Relaxed point defects in Ni5B2 (C2/c)

Each is one defect in a periodic cell, named by the atoms that it adds and removes. Nearby atoms may have rearranged, and its site needn't be the most stable one. Unless it was free, the lattice is the bulk crystal's, which may come from another functional.

One interstitial O atom (B24Ni60O), relaxed in PBEsol with the lattice free:
85
Lattice="4.9328 6.7371 5.0514 -4.9229 6.7488 -5.076 -1.3187 -0.0198 10.1174" pbc="T T T"
B -4.063 7.558 -2.132
Ni -2.234 4.11 -1.587
Ni -2.228 8.497 -1.505
Ni -3.031 6.32 -0.93
B -1.2 5.386 -0.397
B -1.144 9.9 -0.342
Ni -1.102 2.748 0.342
B -4.402 5.807 0.409
Ni -1.081 7.224 0.361
Ni -1.058 11.741 0.373
Ni -2.565 9.329 0.949
Ni -2.564 4.829 0.957
Ni -0.168 0.358 1.258
Ni -0.154 4.837 1.265
Ni -0.161 9.349 1.283
Ni -3.336 7.08 1.576
Ni 0.689 2.639 2.104
B -1.521 3.539 2.117
Ni 0.76 7.258 2.137
B -1.519 8.047 2.116
Ni 0.779 11.736 2.156
O 2.46 3.362 2.528
Ni -1.444 1.706 2.877
B 0.806 5.468 2.939
Ni -1.394 6.222 2.892
B -4.705 7.625 2.915
B 0.872 9.905 2.935
Ni -1.405 10.745 2.877
Ni -2.885 4.121 3.462
Ni 2.67 6.393 3.459
Ni -2.897 8.619 3.458
Ni -0.474 4.094 3.774
Ni -0.496 8.611 3.78
Ni -0.503 13.081 3.78
Ni -3.677 6.368 4.112
Ni 1.897 8.626 4.114
Ni 1.898 4.178 4.211
B -1.843 5.383 4.642
B 3.729 7.654 4.642
B -1.832 9.915 4.618
Ni 0.412 1.715 4.677
Ni 0.418 6.237 4.705
Ni 0.424 10.72 4.69
Ni -1.746 2.733 5.407
Ni -1.74 7.216 5.392
Ni -1.734 11.738 5.419
B 0.51 3.538 5.479
B -5.051 5.799 5.454
B 0.521 8.07 5.455
Ni -3.22 9.275 5.886
Ni -3.219 4.826 5.982
Ni 2.355 7.085 5.985
Ni -0.818 0.372 6.317
Ni -0.826 4.842 6.317
Ni -0.848 9.359 6.322
Ni 1.575 4.834 6.639
Ni -3.991 7.06 6.637
Ni 1.563 9.332 6.635
Ni 0.083 2.708 7.22
B -2.194 3.548 7.162
B 3.383 5.828 7.181
Ni 0.073 7.231 7.205
B -2.127 7.985 7.158
Ni 0.122 11.747 7.22
Ni -2.101 1.717 7.941
B 0.198 5.406 7.981
Ni -2.082 6.195 7.96
B 0.199 9.914 7.98
Ni -2.011 10.813 7.992
Ni 2.014 6.373 8.521
Ni -1.161 4.104 8.814
Ni -1.168 8.616 8.832
Ni -1.153 13.095 8.838
Ni 1.244 4.124 9.148
Ni 1.242 8.624 9.14
Ni -0.264 1.712 9.723
Ni -0.241 6.229 9.736
B 3.08 7.646 9.688
Ni -0.22 10.705 9.755
B -0.178 3.553 10.438
B -0.122 8.067 10.493
Ni 1.709 7.133 11.026
Ni 0.906 4.956 11.602
Ni 0.912 9.343 11.683
B 2.741 5.895 12.229
